Relaxed structures: amorphous Al47Si35Ti11Ba7 oxide

A learned potential made each cell by melting and quenching, and DFT then relaxed it at 0 K.

A cell of the glass, with its volume free (Al18Ba3O64Si13Ti4), relaxed in r2SCAN+rVV10:
102
Lattice="11.1244 0 0 0 11.1244 0 0 0 11.1244" pbc="T T T"
O 8.56 5.67 0.046
Al 9.544 10.068 0.032
Al 5.417 5.108 0.295
Si 6.555 0.051 0.506
O 6.089 1.569 0.516
O 8.177 0.033 0.711
O 8.591 2.923 0.792
Si 1.201 4.887 0.841
Al 7.779 7.119 0.874
Al 9.432 1.371 0.969
O 1.945 3.427 0.979
Si 3.53 2.926 1.093
O 6.217 6.39 1.139
Al 9.125 4.538 1.348
O 2.929 10.259 1.297
O 10.836 4.623 1.375
O 4.576 4.111 1.517
O 10.158 9.542 1.582
O 5.686 10.396 1.576
O 2.088 5.76 1.928
O 3.649 1.64 2.052
Al 4.201 11.109 2.158
O 8.733 7.407 2.313
O 0.312 7.505 2.267
O 10.212 1.385 2.526
Si 10.039 8.276 2.554
O 8.343 4.735 2.908
Ba 1.057 10.74 2.876
Si 1.559 6.825 3.018
O 2.744 7.901 3.276
Ba 5.319 5.512 3.623
O 3.715 10.335 3.65
O 5.309 8.12 3.942
Si 3.845 8.796 4.057
O 10.328 8.813 4.109
Ti 10.385 1.904 4.206
O 1.153 2.068 4.231
Si 8.544 4.246 4.433
O 8.736 2.639 4.465
O 1.102 6.274 4.471
O 10.435 0.371 5.142
O 9.969 4.698 5.13
O 8.016 8.594 5.207
O 7.27 4.765 5.309
Al 6.333 8.828 5.253
O 5.767 10.412 5.448
Si 9.549 8.69 5.535
Si 2.115 1.963 5.577
O 3.056 3.251 5.585
O 3.482 8.849 5.696
O 2.946 0.597 5.771
O 3.743 5.889 5.773
Ti 0.015 5.861 5.858
Al 4.212 10.593 6.147
O 9.994 7.277 6.337
O 5.798 7.602 6.533
Al 3.971 7.372 6.633
Al 3.626 4.421 6.713
O 0.944 1.856 6.759
O 10.037 9.606 6.814
Ti 10.914 0.367 6.951
Al 6.975 4.297 6.989
O 7.9 2.896 7.247
O 5.292 4.25 7.406
O 0.821 5.427 7.375
Al 6.841 7.157 7.846
O 4.613 10.351 7.843
O 9.866 1.305 8.015
O 7.621 5.6 8.084
O 3.315 7.194 8.196
Al 9.829 8.167 8.17
O 0.98 10.742 8.227
O 3.009 3.783 8.275
O 8.022 8.416 8.264
O 0.692 8.057 8.395
Si 8.766 2.417 8.487
O 5.13 1.707 8.751
Al 0.706 6.299 8.928
O 10.026 6.552 9.01
Si 4.876 0.164 9.092
Ti 4.536 3.498 9.183
O 9.528 3.715 9.171
Si 0.657 9.488 9.176
O 5.925 7.583 9.309
Al 8.861 5.324 9.416
Ba 1.168 2.228 9.512
O 7.914 1.683 9.616
Al 4.214 7.123 9.648
O 10.166 9.404 9.585
Al 7.006 8.922 9.672
O 6.225 10.538 10.015
O 3.645 11.025 10.125
O 4.277 5.453 10.154
O 6.314 4.023 10.321
O 1.178 5.483 10.433
O 1.505 9.492 10.511
O 3.72 2.679 10.62
Al 7.178 2.634 10.843
O 3.853 8.363 10.789
Si 3.055 9.721 10.936
O 10.503 0.532 11.029
O 8.018 8.646 11.056

A cell of the glass, with its volume free (Al18Ba2O63Si13Ti4), relaxed in r2SCAN+rVV10:
100
Lattice="10.8604 0 0 0 10.8604 0 0 0 10.8604" pbc="T T T"
Si 4.931 7.65 0.003
O 3.979 6.401 0.399
Si 2.406 6.467 0.811
Si 2.474 9.611 0.89
Si 8.991 2.609 1.01
O 9.111 9.329 0.998
Si 3.585 2.57 1.119
O 9.04 4.35 1.116
O 6.1 7.65 1.113
O 1.971 8.055 1.098
Si 6.246 1.052 1.175
O 2.199 1.719 1.201
O 7.429 2.216 1.301
Al 7.344 8.899 1.255
O 1.079 10.465 1.487
O 4.908 1.83 1.832
O 3.513 4.029 1.777
O 6.67 10.474 1.805
Ba 5.978 5.01 1.857
O 10.591 6.839 1.879
O 9.969 1.856 1.982
O 3.435 10.13 2.093
Al 10.092 5.263 2.348
O 2.135 5.944 2.301
Al 9.537 9.192 2.692
Al 1.12 7.477 2.849
Ti 2.067 0.687 3.025
O 0.457 4.164 3.036
O 8.068 8.159 2.987
Al 2.275 4.173 3.082
O 2.832 2.397 3.516
O 0.135 8.86 3.546
O 8.865 10.629 3.459
Al 9.813 1.231 3.626
O 2.701 8.03 3.703
Al 3.838 9.36 3.682
O 9.423 5.581 3.95
O 5.519 9.187 4.027
O 0.615 0.832 4.058
O 6.112 1.052 4.06
O 5.536 3.763 4.114
O 4.457 6.061 4.088
Ti 6.925 10.316 4.111
Ti 4.668 2.131 4.208
Al 8.319 6.909 4.321
O 3.167 0.006 4.386
O 2.238 4.789 4.742
Al 0.342 4.948 4.732
O 6.92 5.994 4.664
O 0.803 6.708 4.658
O 9.137 2.246 4.825
Al 2.874 6.511 4.754
Si 5.537 5.243 4.954
Al 0.04 8.203 5.177
O 9.185 7.988 5.566
O 7.504 10.238 5.796
O 4.236 2.142 5.91
O 10.657 4.013 6.074
Si 9.545 2.872 6.241
O 3.079 7.234 6.309
O 0.956 8.973 6.401
Ba 1.814 0.819 6.498
O 5.188 4.892 6.474
Al 8.375 9.107 6.747
Al 4.482 3.45 7.048
O 8.186 3.459 6.973
Si 2.087 8.069 7.217
O 10.136 1.716 7.276
O 7.312 8.068 7.607
O 3.033 3.338 7.973
O 2.87 9.202 8.025
O 5.758 2.665 8.067
O 1.223 6.968 8.082
O 9.166 9.965 8.137
Si 7.339 3.053 8.268
Al 9.413 0.867 8.606
O 7.691 1.436 8.642
O 5.575 9.976 8.587
O 3.898 0.923 8.702
Al 5.816 0.938 8.815
Si 6.511 8.622 8.84
Si 3.005 2.296 9.176
Al 3.734 10.031 9.233
O 10.117 5.49 9.289
O 7.524 4.141 9.442
Si 0.429 6.567 9.41
O 5.53 7.444 9.386
O 1.501 1.863 9.501
O 10.614 7.989 9.9
O 10.333 0.182 10.041
Ti 9.491 9.339 10.023
Al 9.14 4.354 10.056
O 7.518 8.987 10.126
O 9.505 2.62 10.315
O 2.294 10.399 10.315
O 3.887 2.856 10.421
O 5.864 0.854 10.525
O 1.507 5.935 10.468
Al 1.057 0.769 10.845
O 4.051 9.008 10.76

A cell of the glass, with its volume free (Al16Ba3O61Si13Ti4), relaxed in r2SCAN+rVV10:
97
Lattice="10.7981 0 0 0 10.7981 0 0 0 10.7981" pbc="T T T"
Si 0.967 9.469 0.015
Ba 2.45 5.953 0.115
O 2.367 8.681 0.14
Al 4.116 9.11 0.219
O 1.112 2.769 0.682
O 9.486 4.758 0.688
Al 7.714 4.545 0.899
Ti 9.209 8.639 0.865
O 3.569 1.613 1.339
Ti 10.009 3.186 1.296
O 8.281 10.126 1.321
O 6.107 1.095 1.422
O 8.044 2.845 1.388
O 4.575 7.692 1.398
O 0.272 9.65 1.535
Ti 7.9 1.037 1.894
O 6.789 5.559 1.867
O 4.335 10.05 1.89
O 9.871 1.226 1.954
Al 2.072 2.226 2.06
Si 4.725 0.814 2.189
O 9.433 7.403 2.182
Al 5.326 6.275 2.298
O 3.974 5.208 2.543
Si 0.04 0.087 2.583
O 1.466 0.792 2.888
Al 4.435 8.677 3.029
O 10.038 3.566 3.127
O 2.155 3.479 3.189
O 1.721 6.143 3.313
Si 2.789 4.88 3.587
O 2.726 8.618 3.603
O 7.718 0.933 3.772
O 4.773 1.227 3.753
O 5.383 7.296 3.769
Si 9.431 7.298 3.791
O 10.089 10.205 3.813
Si 1.685 7.516 4.176
O 5.606 9.711 4.294
O 9.387 5.786 4.421
O 0.095 7.833 4.355
O 8.179 8.057 4.434
Si 9.553 4.168 4.52
Al 6.197 0.599 4.694
Al 6.488 8.215 4.765
Al 9.068 0.311 4.88
O 8.133 3.586 5.094
O 2.97 4.969 5.179
O 5.614 4.456 5.3
Ba 2.423 10.778 5.277
O 10.303 1.167 5.679
O 10.652 3.926 5.698
O 2.069 7.475 5.773
Si 6.761 3.563 5.946
O 7.755 10.456 5.907
O 6.324 1.92 6.102
Al 4.258 4.922 6.283
Al 0.334 2.424 6.448
O 2.073 2.338 6.497
O 6.349 8.297 6.508
Ba 0.018 6.16 6.961
O 4.296 6.606 7.03
Si 7.219 9.501 7.113
Si 2.911 7.569 7.172
O 3.358 9.123 7.289
O 3.947 0.853 7.396
O 6.835 4.086 7.504
O 4.029 3.704 7.611
Si 3.184 2.267 7.665
Al 6.493 1.445 7.898
O 6.159 10.468 7.921
O 8.378 8.893 8.074
O 0.109 2.034 8.182
O 8.175 1.528 8.274
O 9.314 3.961 8.298
O 2.03 6.909 8.322
Al 4.386 10.108 8.407
O 6.916 6.662 8.488
Al 7.956 5.023 8.609
Al 5.222 7.041 8.563
Si 9.389 2.43 8.762
O 9.211 6.383 8.822
Si 8.178 7.59 9.044
O 5.484 2.084 9.168
O 2.597 2.161 9.223
Ti 5.291 4.052 9.436
O 4.817 8.525 9.378
O 4.596 5.733 9.501
Al 0.878 1.799 9.895
O 7.074 4.438 10.052
O 4.125 10.741 10.079
O 1.087 0.11 10.161
Al 4.093 1.728 10.335
O 9.858 2.187 10.297
O 10.527 8.54 10.282
O 7.901 7.973 10.567
O 4.266 3.535 10.732

A cell of the glass, with its volume free (Al18Ba2O63Si13Ti4), relaxed in r2SCAN+rVV10:
100
Lattice="10.7 0 0 0 10.7 0 0 0 10.7" pbc="T T T"
O 7.071 7.197 0.019
O 6.99 2.17 0.101
O 7.882 10.325 0.099
O 3.925 5.267 0.247
O 3.896 2.456 0.306
Si 1.552 7.591 0.379
Ti 9.669 9.399 0.533
Si 3.287 0.963 0.57
Al 0.332 1.969 0.706
O 1.218 6.066 0.749
O 9.2 5.653 0.968
O 9.896 0.687 1.129
Al 8.152 1.064 1.124
O 0.706 8.788 1.065
O 1.827 1.217 1.181
O 3.058 7.781 1.154
Al 4.738 8.839 1.354
Si 3.692 6.244 1.528
Al 6.667 3.167 1.583
O 4.064 10.639 1.614
O 0.166 3.457 1.749
O 6.458 4.814 1.733
O 8.386 2.699 1.916
O 5.041 7.057 2.009
O 8.955 8.912 2.062
Al 1.189 5.018 2.318
O 5.615 2.129 2.44
O 6.026 9.454 2.401
O 2.898 5.424 2.623
Al 9.092 6.02 2.659
Al 6.244 6.061 2.847
Al 5.707 0.49 2.872
Si 9.625 3.2 2.859
O 7.676 0.485 2.981
O 7.712 6.993 3.113
O 0.116 6.338 3.193
Al 7.545 8.815 3.178
Ba 1.85 10.194 3.361
O 9.05 4.509 3.537
O 9.898 1.866 3.776
O 1.16 4.004 3.897
Si 8.691 0.867 4.236
O 5.569 5.635 4.36
O 5.144 0.56 4.576
O 9.252 10.09 4.62
Si 0.441 6.611 4.785
O 3.851 8.688 4.77
O 6.887 8.911 4.821
O 2.578 1.404 4.923
O 0.408 8.221 4.899
O 3.656 3.867 5.071
Si 2.051 4.342 5.157
O 1.912 6.035 5.245
Al 4.195 1.907 5.362
O 5.887 3.094 5.402
Si 5.121 4.578 5.41
Ti 5.281 9.513 5.36
O 7.982 1.618 5.486
Si 10.335 9.458 5.678
O 0.751 10.557 5.742
O 10.042 6.01 5.781
Si 7.334 2.885 6.247
O 8.179 4.279 6.216
Al 2.013 0.818 6.524
O 1.655 3.887 6.649
O 5.157 5.155 6.889
Si 9.205 5.297 6.97
O 9.734 8.939 7.036
O 3.806 1.493 7.078
Ba 3.316 7.461 7.123
O 5.019 9.541 7.173
O 0.776 1.65 7.592
O 2.5 10.075 7.631
O 6.902 2.736 7.743
O 8.525 6.502 7.842
O 10.161 4.531 8.038
Al 4.216 0.12 8.145
Al 8.828 8.186 8.24
Ti 0.912 3.422 8.267
O 8.591 0.637 8.354
Al 5.909 5.148 8.476
O 7.182 8.822 8.648
Al 10.216 0.99 8.728
O 5.372 6.8 8.763
O 5.719 0.69 9.006
O 5.007 3.747 9.213
Al 1.794 9.783 9.211
Al 7.287 10.554 9.152
Al 6.208 2.381 9.26
O 2.304 3.889 9.392
O 7.373 4.845 9.398
O 1.897 8.041 9.541
Si 6.13 7.925 9.621
O 0.197 10.318 9.561
O 3.143 0.171 9.833
O 10.653 2.412 9.759
O 9.438 7.947 9.887
Si 3.696 3.853 10.188
Ti 8.421 6.114 10.175
O 5.111 8.907 10.349

A cell of the glass, with its volume free (Al18Ba3O64Si13Ti4), relaxed in r2SCAN+rVV10:
102
Lattice="11.2035 0 0 0 11.2035 0 0 0 11.2035" pbc="T T T"
O 1.402 3.988 0.147
O 6.684 6.478 0.141
Si 3.927 1.944 0.292
Si 7.892 10.497 0.435
Ti 8.489 6.061 0.514
O 4.26 0.412 0.738
O 2.156 7.585 0.712
O 4.797 9.233 0.681
O 9.455 10.349 0.705
Al 5.261 5.567 0.84
Al 10.37 8.9 0.799
Al 6.082 8.087 0.877
O 9.135 7.635 0.987
Al 2.787 4.344 1.143
O 10.715 5.716 1.105
O 0.156 1.591 1.226
O 7.472 2.431 1.316
O 3.481 2.79 1.579
O 4.779 7.001 1.697
O 7.187 10.878 1.812
O 5.79 4.366 1.911
O 8.341 4.871 1.897
Al 3.105 7.276 2.11
Si 7.19 3.707 2.262
O 6.869 8.315 2.413
O 11.126 8.403 2.401
O 2.585 5.528 2.458
Si 0.074 1.01 2.73
Ti 10.48 6.638 2.656
O 1.044 10.935 2.874
O 2.689 8.607 3.194
Ba 4.794 10.444 3.221
Al 8.225 11.201 3.184
O 9.783 0.716 3.259
Al 1.123 9.307 3.41
O 0.676 2.28 3.535
O 8.883 6.953 3.714
Si 7.731 8.128 3.717
O 8.701 9.514 3.808
O 7.248 3.406 3.863
O 0.302 5.925 3.932
Al 2.038 5.379 4.144
O 6.977 0.55 4.226
O 3.147 6.434 4.932
Al 6.822 2.091 4.966
Si 1.104 2.645 5.024
O 2.119 3.873 4.991
O 6.814 8.138 5.035
O 0.261 9.351 5.065
Al 9.716 9.397 5.229
Ba 9.016 4.809 5.45
O 1.731 1.286 5.725
O 10.962 3.051 5.853
O 5.345 1.807 5.965
O 8.054 2.331 6.171
O 5.171 10.168 6.176
Si 3.336 7.171 6.336
O 2.707 8.67 6.3
O 9.25 8.144 6.421
O 8.837 10.526 6.373
Al 5.927 8.591 6.464
Al 1.112 9.136 6.656
O 4.865 7.292 6.844
Ti 5.087 0.481 7.103
Al 8.307 0.92 7.093
Si 1.829 0.963 7.318
O 2.492 6.21 7.432
Al 10.685 2.67 7.522
Si 8.66 9.208 7.468
O 0.409 7.865 7.605
O 0.898 10.749 7.55
O 3.36 0.826 7.75
O 9.609 3.989 7.946
O 7.082 8.988 7.889
O 6.839 0.393 7.965
O 9.823 1.179 7.962
O 1.124 2.24 8.077
Si 1.388 6.908 8.455
O 9.421 9.765 8.766
Al 10.676 10.997 8.756
Ba 3.299 3.998 8.872
O 0.748 5.72 9.332
O 2.338 7.87 9.348
Al 6.71 10.32 9.324
Si 9.163 3.899 9.496
O 4.979 10.48 9.514
O 7.786 3.172 9.768
O 0.204 0.562 10.065
O 9.236 5.412 10.147
O 10.526 3.327 10.236
O 7.471 0.425 10.493
O 2.648 1.886 10.469
O 5.231 2.405 10.619
Si 1.838 8.576 10.72
O 0.246 8.839 10.676
O 2.594 10.018 10.715
Ti 0.777 2.029 10.847
Al 0.079 4.98 10.785
O 7.167 9.238 10.828
Al 6.948 2.124 10.883
Si 4.16 10.327 10.916
O 3.91 5.007 11.134

A cell of the glass, with its volume free (Al16Ba3O61Si13Ti4), relaxed in r2SCAN+rVV10:
97
Lattice="10.879 0 0 0 10.879 0 0 0 10.879" pbc="T T T"
Si 4.64 0.544 0.019
O 3.944 3.469 0.116
Ti 5.71 3.558 0.167
O 4.954 9.857 0.182
O 8.855 0.846 0.284
Ti 9.081 9.853 0.41
O 1.97 5.642 0.647
O 10.831 9.238 0.657
O 2.442 8.2 0.807
O 5.304 7.139 0.881
Al 2.648 4.048 1.124
O 3.843 1.008 1.351
Al 5.16 8.749 1.519
O 1.406 2.939 1.643
O 5.905 4.006 1.924
Al 8.945 1.576 1.96
O 8.767 3.261 2.203
Ti 2.796 6.833 2.171
O 8.788 9.716 2.19
O 3.413 4.979 2.44
O 10.509 1.092 2.557
O 6.355 9.324 2.575
O 7.464 0.971 2.664
Ba 10.604 4.973 2.778
Si 0.944 1.995 2.906
O 4.037 8.277 2.895
Si 3.63 1.054 2.962
Al 7.348 3.836 2.985
O 1.416 7.02 3.132
Si 7.483 10.306 3.109
O 2.028 0.761 3.212
O 7.855 5.474 3.348
Al 4.707 4.092 3.379
O 3.855 2.533 3.557
Ba 0.176 9.42 3.615
O 4.476 10.778 3.705
O 0.775 2.967 4.164
O 6.251 3.323 4.263
Si 4.301 9.227 4.255
O 4.54 5.333 4.628
O 8.384 7.674 4.748
O 7.751 10.184 4.682
Si 8.136 6.094 4.8
O 2.851 9.248 4.975
O 9.478 5.334 5.328
O 5.472 8.736 5.258
Al 7.244 8.751 5.549
Al 6.036 2.595 5.87
O 6.909 5.904 5.876
Si 5.354 5.384 6.004
Ba 2.477 2.886 6.102
O 0.487 9.785 6.241
O 7.645 2.188 6.311
O 5 1.339 6.472
Al 2.2 9.631 6.51
O 5.272 3.949 6.726
O 9.126 0.08 6.868
Al 9.996 5.252 6.971
O 4.681 6.501 6.972
O 2.769 0.2 7.345
O 0.166 3.905 7.327
O 7.588 8.412 7.346
Si 8.189 1.248 7.436
O 10.621 6.821 7.449
Si 10.521 10.428 7.471
O 2.67 8.342 7.595
Al 4.497 0.369 7.776
Ti 4.295 7.896 7.959
O 8.494 5.158 8.075
O 5.177 9.608 8.079
O 0.38 0.71 8.223
Al 7.839 6.848 8.384
O 7.129 0.434 8.502
O 8.804 2.155 8.643
O 10.213 9.267 8.576
Al 6.867 9.442 8.693
Si 0.861 3.84 8.837
O 1.846 5.128 8.822
Si 10.435 7.677 8.778
Al 1.986 0.801 8.961
O 1.85 2.572 8.997
O 6.29 7.443 9.176
Al 8.858 3.845 9.272
O 3.948 0.869 9.437
O 3.853 6.934 9.603
O 9.12 7.198 9.572
O 0.965 7.681 9.72
O 10.487 4.027 9.871
Al 2.181 6.344 9.946
Al 7.634 1.527 10.023
O 5.846 5.126 10.078
O 1.889 10.299 10.077
O 7.716 9.462 10.246
Si 5.358 6.618 10.268
O 7.59 3.309 10.381
O 5.996 1.502 10.814
Si 1.369 8.997 10.789
